Relaxed surfaces of Ga2SbAs (P-4m2)

Miller indices refer to the conventional cell with roughly a = 4.2 Å, c = 6.0 Å. A slab's termination, or an adsorbate's site, needn't be the most stable one. Unless it was free, the lattice is the bulk crystal's, which may come from another functional.

A (001) slab (6 As, 12 Ga and 6 Sb atoms), relaxed in r2SCAN+rVV10:
24
Lattice="5.8787 0 0 0 5.8787 0 0 0 31.9196" pbc="T T F"
Sb 0 0 6.782
Ga 1.122 1.122 8.762
Ga 4.757 4.757 8.762
As 2.939 0 10.053
As 0 2.939 10.053
Ga 4.395 1.484 11.44
Ga 1.484 4.395 11.44
Sb 0 0 13.001
Sb 2.939 2.939 13.033
Ga 1.46 1.46 14.591
Ga 4.419 4.419 14.591
As 2.939 0 15.96
As 0 2.939 15.96
Ga 4.399 1.479 17.328
Ga 1.479 4.399 17.328
Sb 0 0 18.887
Sb 2.939 2.939 18.919
Ga 1.456 1.456 20.48
Ga 4.423 4.423 20.48
As 2.939 0 21.867
As 0 2.939 21.867
Ga 4.061 1.818 23.157
Ga 1.818 4.061 23.157
Sb 2.939 2.939 25.137

A (100) slab (6 As, 12 Ga and 6 Sb atoms), relaxed in r2SCAN+rVV10 with the first 8 atoms held:
24
Lattice="4.1569 0 0 0 5.8799 0 0 0 37.1428" pbc="T T F"
Sb 0 0 15.454
Ga 2.078 1.571 15.454
As 2.078 2.94 17.532
Ga 0 4.309 17.532
Sb 0 0 19.611
Ga 2.078 1.571 19.611
As 2.078 2.94 21.689
Ga 0 4.309 21.689
Sb 0 5.737 6.789
Ga 2.078 1.116 7.719
Ga 0 4.347 9.066
As 2.078 2.966 9.298
Sb 0 5.87 11.238
Ga 2.078 1.574 11.363
Ga 0 4.326 13.35
As 2.078 2.956 13.404
Sb 0 0.001 23.773
Ga 2.078 1.571 23.76
As 2.078 2.934 25.831
Ga 0 4.305 25.857
Ga 2.078 1.594 27.923
Sb 0 0.018 27.955
Ga 0 3.895 29.607
As 2.078 2.704 30.134
